Relaxed structures from a DFT study of Rh(CH3C(O)CHC(CH2)O)(acac)2 adsorbed on Rh(111) precovered with 15.9 Si per nm²

They can include metastable forms and reference structures, such as a clean host or a free molecule. Learned potentials proposed many of the starting structures, and made any amorphous part.

A slab (C15H20O6Rh101Si25), relaxed in rev-vdW-DF2 with the first 50 atoms held:
167
Lattice="13.4753 0 0 -6.7377 11.67 0 0 0 30" pbc="T T F"
Rh 0 1.556 6
Rh 2.695 1.556 6
Rh 5.39 1.556 6
Rh 8.085 1.556 6
Rh 10.78 1.556 6
Rh -1.347 3.89 6
Rh 1.348 3.89 6
Rh 4.043 3.89 6
Rh 6.738 3.89 6
Rh 9.433 3.89 6
Rh -2.695 6.224 6
Rh 0 6.224 6
Rh 2.695 6.224 6
Rh 5.39 6.224 6
Rh 8.085 6.224 6
Rh -4.043 8.558 6
Rh -1.347 8.558 6
Rh 1.348 8.558 6
Rh 4.043 8.558 6
Rh 6.738 8.558 6
Rh -5.39 10.892 6
Rh -2.695 10.892 6
Rh 0 10.892 6
Rh 2.695 10.892 6
Rh 5.39 10.892 6
Rh 1.348 0.778 8.2
Rh 4.043 0.778 8.2
Rh 6.738 0.778 8.2
Rh 9.433 0.778 8.2
Rh 12.128 0.778 8.2
Rh 0 3.112 8.2
Rh 2.695 3.112 8.2
Rh 5.39 3.112 8.2
Rh 8.085 3.112 8.2
Rh 10.78 3.112 8.2
Rh -1.347 5.446 8.2
Rh 1.348 5.446 8.2
Rh 4.043 5.446 8.2
Rh 6.738 5.446 8.2
Rh 9.433 5.446 8.2
Rh -2.695 7.78 8.2
Rh 0 7.78 8.2
Rh 2.695 7.78 8.2
Rh 5.39 7.78 8.2
Rh 8.085 7.78 8.2
Rh -4.043 10.114 8.2
Rh -1.347 10.114 8.2
Rh 1.348 10.114 8.2
Rh 4.043 10.114 8.2
Rh 6.738 10.114 8.2
Rh 5.375 0.011 10.344
Rh 8.077 0 10.336
Rh 10.781 -0.001 10.344
Rh 13.472 0.002 10.344
Rh 4.03 2.331 10.334
Rh 9.431 2.323 10.339
Rh 8.075 4.678 10.333
Rh -2.68 9.334 10.345
Rh -4.042 11.668 10.346
Rh 6.731 2.333 10.356
Rh -1.348 2.357 10.375
Rh 1.341 2.351 10.375
Rh -2.69 4.671 10.366
Rh -0.001 4.688 10.432
Rh 2.676 4.681 10.38
Rh 5.382 4.69 10.355
Rh -4.039 7.003 10.354
Rh -1.335 6.989 10.392
Rh 1.339 7.011 10.411
Rh 4.03 7.014 10.414
Rh 6.727 7.009 10.376
Rh 0.009 9.329 10.363
Rh 2.7 9.332 10.389
Rh 5.382 9.322 10.397
Rh 8.071 9.334 10.365
Rh 9.379 3.842 12.524
Rh 4.067 3.882 12.532
Rh -0.014 1.546 12.6
Rh 2.696 1.545 12.617
Rh 5.372 1.572 12.643
Rh 10.773 1.554 12.641
Rh 6.728 3.889 12.606
Rh 8.098 6.196 12.601
Rh -4.007 8.579 12.567
Rh -1.34 8.562 12.614
Rh -5.384 10.91 12.601
Rh -2.693 10.891 12.646
Rh -0.027 10.927 12.556
Rh 2.688 10.942 12.564
Rh 5.405 10.892 12.605
Rh 8.062 1.557 12.656
Rh -1.354 3.893 12.749
Rh -2.718 6.203 12.69
Rh 2.621 6.237 12.717
Rh 6.789 8.515 12.74
Rh 1.347 3.87 12.794
Rh 5.417 6.232 12.764
Rh 1.353 8.646 12.765
Rh 4.03 8.59 12.87
Rh -0.051 6.197 13.004
Si 1.3 2.153 14.542
Si 10.503 4.481 14.468
Si 2.94 4.597 14.475
Si 3.98 6.837 14.482
Si -4.056 7.124 14.482
Si -5.261 9.442 14.499
Si 5.561 9.392 14.515
Si -0.081 9.546 14.541
Si 5.317 0.045 14.589
Si 7.919 0.087 14.587
Si 10.888 0.089 14.564
Si 9.418 2.181 14.611
Si -1.314 2.301 14.572
Si 4.012 2.3 14.576
Si 6.673 2.368 14.605
Si 8.059 4.503 14.593
Si 5.404 4.592 14.595
Si 6.961 6.73 14.634
Si -1.573 7.067 14.622
Si 1.242 7.222 14.593
Si -2.625 9.331 14.611
Si 2.762 9.716 14.574
Si 6.751 11.629 14.575
Si -4.006 11.663 14.59
Si 0.089 4.487 14.795
O 1.8 4.649 15.793
O 4.329 7.33 16.023
O -1.589 6.308 16.127
C 5.343 8.33 16.217
O 2.733 9.388 16.264
C 6.611 7.522 16.393
C -0.676 5.251 16.5
H 7.477 8.121 16.706
Rh 1.407 7.519 16.799
H 11.188 3.794 16.888
C 1.818 5.484 16.983
H 6.443 6.711 17.123
O 0.067 9.214 17.218
C 3.65 9.818 17.229
C 0.457 5.815 17.328
C 4.893 9.301 17.25
C -1.432 4.264 17.392
H 3.88 5.105 17.467
H 9.548 0.073 17.593
H -0.749 3.468 17.729
H -2.423 10.018 17.723
H -1.324 11.4 17.767
C 2.885 5.019 17.929
H 5.609 9.658 17.994
H 2.718 3.961 18.199
C 3.095 10.838 18.159
H -1.807 4.807 18.275
C -0.431 9.537 18.345
C -1.607 10.481 18.304
H 0.216 5.896 18.398
H 2.187 10.466 18.655
H 2.869 5.64 18.833
O 1.895 7.729 18.886
H 3.838 11.113 18.92
H -1.973 10.741 19.305
C 0.057 9.096 19.595
C 1.185 8.284 19.795
H -0.452 9.463 20.484
C 1.665 8.03 21.207
H 2.693 8.41 21.31
H 1.704 6.946 21.393
H 1.027 8.506 21.961

A slab (C15H20O6Rh101Si25), relaxed in rev-vdW-DF2 with the first 50 atoms held:
167
Lattice="13.4753 0 0 -6.7377 11.67 0 0 0 30" pbc="T T F"
Rh 0 1.556 6
Rh 2.695 1.556 6
Rh 5.39 1.556 6
Rh 8.085 1.556 6
Rh 10.78 1.556 6
Rh -1.347 3.89 6
Rh 1.348 3.89 6
Rh 4.043 3.89 6
Rh 6.738 3.89 6
Rh 9.433 3.89 6
Rh -2.695 6.224 6
Rh 0 6.224 6
Rh 2.695 6.224 6
Rh 5.39 6.224 6
Rh 8.085 6.224 6
Rh -4.043 8.558 6
Rh -1.347 8.558 6
Rh 1.348 8.558 6
Rh 4.043 8.558 6
Rh 6.738 8.558 6
Rh -5.39 10.892 6
Rh -2.695 10.892 6
Rh 0 10.892 6
Rh 2.695 10.892 6
Rh 5.39 10.892 6
Rh 1.348 0.778 8.2
Rh 4.043 0.778 8.2
Rh 6.738 0.778 8.2
Rh 9.433 0.778 8.2
Rh 12.128 0.778 8.2
Rh 0 3.112 8.2
Rh 2.695 3.112 8.2
Rh 5.39 3.112 8.2
Rh 8.085 3.112 8.2
Rh 10.78 3.112 8.2
Rh -1.347 5.446 8.2
Rh 1.348 5.446 8.2
Rh 4.043 5.446 8.2
Rh 6.738 5.446 8.2
Rh 9.433 5.446 8.2
Rh -2.695 7.78 8.2
Rh 0 7.78 8.2
Rh 2.695 7.78 8.2
Rh 5.39 7.78 8.2
Rh 8.085 7.78 8.2
Rh -4.043 10.114 8.2
Rh -1.347 10.114 8.2
Rh 1.348 10.114 8.2
Rh 4.043 10.114 8.2
Rh 6.738 10.114 8.2
Rh 5.374 0.011 10.343
Rh 8.077 0 10.336
Rh 10.781 -0.001 10.344
Rh 13.472 0.002 10.344
Rh 4.03 2.331 10.334
Rh 9.431 2.323 10.339
Rh 8.074 4.678 10.333
Rh -2.68 9.334 10.345
Rh -4.042 11.668 10.346
Rh 6.731 2.334 10.355
Rh -1.348 2.357 10.375
Rh 1.341 2.351 10.376
Rh -2.69 4.671 10.366
Rh -0.001 4.687 10.432
Rh 2.676 4.682 10.381
Rh 5.382 4.69 10.355
Rh -4.039 7.003 10.354
Rh -1.335 6.989 10.392
Rh 1.339 7.012 10.411
Rh 4.029 7.014 10.414
Rh 6.727 7.009 10.377
Rh 0.008 9.329 10.363
Rh 2.7 9.332 10.389
Rh 5.382 9.322 10.397
Rh 8.071 9.335 10.365
Rh 9.378 3.842 12.523
Rh 4.066 3.883 12.532
Rh -0.014 1.546 12.601
Rh 2.695 1.546 12.618
Rh 5.371 1.573 12.643
Rh 10.773 1.554 12.641
Rh 6.727 3.889 12.606
Rh 8.097 6.196 12.601
Rh -4.008 8.579 12.566
Rh -1.341 8.562 12.613
Rh -5.384 10.91 12.601
Rh -2.694 10.892 12.645
Rh -0.027 10.928 12.555
Rh 2.688 10.943 12.563
Rh 5.405 10.893 12.606
Rh 8.061 1.557 12.656
Rh -2.719 6.204 12.69
Rh 2.62 6.237 12.718
Rh 6.788 8.515 12.741
Rh -1.355 3.893 12.75
Rh 1.347 3.871 12.795
Rh 5.416 6.232 12.764
Rh 1.352 8.647 12.765
Rh 4.029 8.591 12.871
Rh -0.052 6.197 13.003
Si 1.3 2.154 14.543
Si 10.501 4.481 14.468
Si 2.939 4.598 14.477
Si 3.98 6.838 14.481
Si -4.057 7.125 14.481
Si -5.262 9.442 14.499
Si 5.559 9.392 14.517
Si -0.083 9.548 14.541
Si 5.316 0.046 14.585
Si 7.918 0.088 14.587
Si 10.888 0.089 14.564
Si 9.417 2.181 14.611
Si -1.315 2.301 14.572
Si 4.01 2.301 14.576
Si 6.672 2.368 14.605
Si 8.057 4.504 14.593
Si 5.403 4.592 14.595
Si 6.96 6.731 14.634
Si -1.574 7.066 14.621
Si 1.24 7.223 14.592
Si -2.626 9.331 14.609
Si 2.761 9.717 14.575
Si 6.751 11.629 14.575
Si -4.006 11.662 14.59
Si 0.088 4.487 14.796
O 1.798 4.654 15.796
O 4.325 7.33 16.023
O -1.596 6.302 16.124
C 5.34 8.33 16.218
O 2.73 9.388 16.265
C 6.608 7.521 16.394
C -0.681 5.249 16.499
H 7.473 8.121 16.707
Rh 1.394 7.526 16.798
H 11.189 3.786 16.887
C 1.812 5.492 16.984
H 6.44 6.71 17.123
O 0.061 9.233 17.2
C 3.646 9.816 17.232
C 0.45 5.818 17.328
C 4.889 9.299 17.253
C -1.434 4.261 17.391
H 3.875 5.122 17.47
H 9.547 0.07 17.601
H -0.749 3.469 17.732
H -2.42 10.083 17.668
H -1.3 11.447 17.739
C 2.88 5.036 17.932
H 5.603 9.653 17.998
H 2.717 3.979 18.209
C 3.091 10.833 18.164
H -1.814 4.805 18.272
C -0.446 9.566 18.32
C -1.607 10.528 18.265
H 0.207 5.899 18.397
H 2.18 10.461 18.657
H 2.862 5.662 18.833
O 1.857 7.739 18.891
H 3.831 11.103 18.929
H -1.985 10.788 19.261
C 0.021 9.12 19.576
C 1.137 8.295 19.791
H -0.498 9.492 20.458
C 1.585 8.025 21.21
H 2.621 8.375 21.333
H 1.589 6.94 21.392
H 0.947 8.516 21.954

A slab (C15H20O6Rh101Si25), relaxed in rev-vdW-DF2 with the first 50 atoms held:
167
Lattice="13.4753 0 0 -6.7377 11.67 0 0 0 30" pbc="T T F"
Rh 0 1.556 6
Rh 2.695 1.556 6
Rh 5.39 1.556 6
Rh 8.085 1.556 6
Rh 10.78 1.556 6
Rh -1.347 3.89 6
Rh 1.348 3.89 6
Rh 4.043 3.89 6
Rh 6.738 3.89 6
Rh 9.433 3.89 6
Rh -2.695 6.224 6
Rh 0 6.224 6
Rh 2.695 6.224 6
Rh 5.39 6.224 6
Rh 8.085 6.224 6
Rh -4.043 8.558 6
Rh -1.347 8.558 6
Rh 1.348 8.558 6
Rh 4.043 8.558 6
Rh 6.738 8.558 6
Rh -5.39 10.892 6
Rh -2.695 10.892 6
Rh 0 10.892 6
Rh 2.695 10.892 6
Rh 5.39 10.892 6
Rh 1.348 0.778 8.2
Rh 4.043 0.778 8.2
Rh 6.738 0.778 8.2
Rh 9.433 0.778 8.2
Rh 12.128 0.778 8.2
Rh 0 3.112 8.2
Rh 2.695 3.112 8.2
Rh 5.39 3.112 8.2
Rh 8.085 3.112 8.2
Rh 10.78 3.112 8.2
Rh -1.347 5.446 8.2
Rh 1.348 5.446 8.2
Rh 4.043 5.446 8.2
Rh 6.738 5.446 8.2
Rh 9.433 5.446 8.2
Rh -2.695 7.78 8.2
Rh 0 7.78 8.2
Rh 2.695 7.78 8.2
Rh 5.39 7.78 8.2
Rh 8.085 7.78 8.2
Rh -4.043 10.114 8.2
Rh -1.347 10.114 8.2
Rh 1.348 10.114 8.2
Rh 4.043 10.114 8.2
Rh 6.738 10.114 8.2
Rh 2.688 0.002 10.317
Rh 8.078 0.002 10.343
Rh 4.047 2.344 10.338
Rh 5.383 4.668 10.346
Rh -4.038 6.993 10.348
Rh 6.716 7.016 10.345
Rh -2.692 9.337 10.326
Rh 0.007 9.335 10.35
Rh 8.06 9.332 10.328
Rh 5.392 0.005 10.36
Rh 10.789 0.021 10.405
Rh 13.452 0.012 10.389
Rh -1.351 2.348 10.439
Rh 1.326 2.33 10.382
Rh 6.731 2.337 10.35
Rh 9.445 2.344 10.393
Rh -0.023 4.662 10.411
Rh 2.672 4.666 10.374
Rh 8.092 4.658 10.356
Rh 10.775 4.67 10.417
Rh -1.356 6.993 10.377
Rh 1.334 6.997 10.384
Rh 4.03 7.004 10.356
Rh 2.695 9.347 10.354
Rh 5.379 9.347 10.385
Rh 2.759 1.529 12.521
Rh 8.027 6.217 12.517
Rh -4.037 8.578 12.527
Rh -5.334 10.861 12.522
Rh 8.076 1.541 12.577
Rh 4.037 3.872 12.618
Rh 6.714 3.885 12.609
Rh 5.359 6.213 12.607
Rh 4.01 8.539 12.628
Rh -1.328 8.593 12.563
Rh 1.359 8.574 12.644
Rh -2.651 10.895 12.617
Rh 2.679 10.926 12.598
Rh 5.414 1.553 12.679
Rh 1.354 3.847 12.71
Rh 0.002 6.243 12.745
Rh 2.679 6.203 12.659
Rh 6.733 8.561 12.705
Rh 0.019 10.893 12.674
Rh 9.404 3.906 12.772
Rh -2.691 6.279 12.794
Rh 5.355 10.86 12.791
Rh 0.079 1.542 12.87
Rh 10.828 1.601 12.861
Rh -1.39 3.977 12.854
Si 9.202 7.074 14.379
Si -6.543 11.454 14.394
Si 7.891 4.758 14.539
Si 6.663 6.95 14.546
Si -1.222 7.272 14.535
Si 5.272 9.115 14.544
Si -5.197 9.291 14.524
Si -2.657 9.388 14.529
Si -3.891 11.574 14.524
Si 5.459 0.01 14.639
Si 8.073 0.049 14.642
Si 1.781 2.142 14.565
Si 9.318 2.23 14.556
Si 4.238 2.381 14.637
Si 6.831 2.377 14.599
Si -1.162 2.473 14.578
Si 2.705 4.608 14.585
Si 0.142 4.698 14.603
Si 5.324 4.673 14.566
Si 4.008 6.906 14.61
Si 1.432 7.031 14.612
Si 0.111 9.378 14.644
Si 2.66 9.436 14.561
Si 3.947 11.659 14.589
Si 10.393 4.899 14.735
O 10.107 3.377 15.815
O 11.617 0.305 16.017
O -1.395 6.664 16.095
O 1.22 1.972 16.219
C 6.136 11.231 16.162
C 5.731 9.76 16.304
C -2.426 5.721 16.423
Rh -0.364 3.406 16.574
H 6.555 9.145 16.697
H -3.848 7.346 16.845
C 10.957 3.303 16.951
H 4.865 9.676 16.983
C 1.26 0.978 17.199
C -1.907 4.572 17.233
C -6.399 11.665 17.244
O 1.283 4.638 17.336
C -3.468 6.422 17.306
H 10.174 1.372 17.49
H 9.151 5.759 17.506
H 3.331 1.049 17.663
C 10.417 2.333 17.956
H 3.371 6.007 18.056
H 1.988 7.106 18.052
H -6.333 11.002 18.112
C 2.363 1.185 18.177
H -1.674 4.798 18.283
H -2.99 6.692 18.263
H 9.49 2.768 18.371
C 1.494 5.08 18.511
H 2.344 2.21 18.574
C 2.439 6.254 18.588
O -0.298 2.732 18.733
H 11.138 2.166 18.762
H 2.298 0.465 19.003
H 2.666 6.548 19.621
C 0.143 3.386 19.737
C 0.941 4.541 19.689
H 1.216 5.005 20.635
H 0.101 1.771 21.146
C -0.241 2.815 21.085
H -1.339 2.798 21.177
H 0.182 3.385 21.921
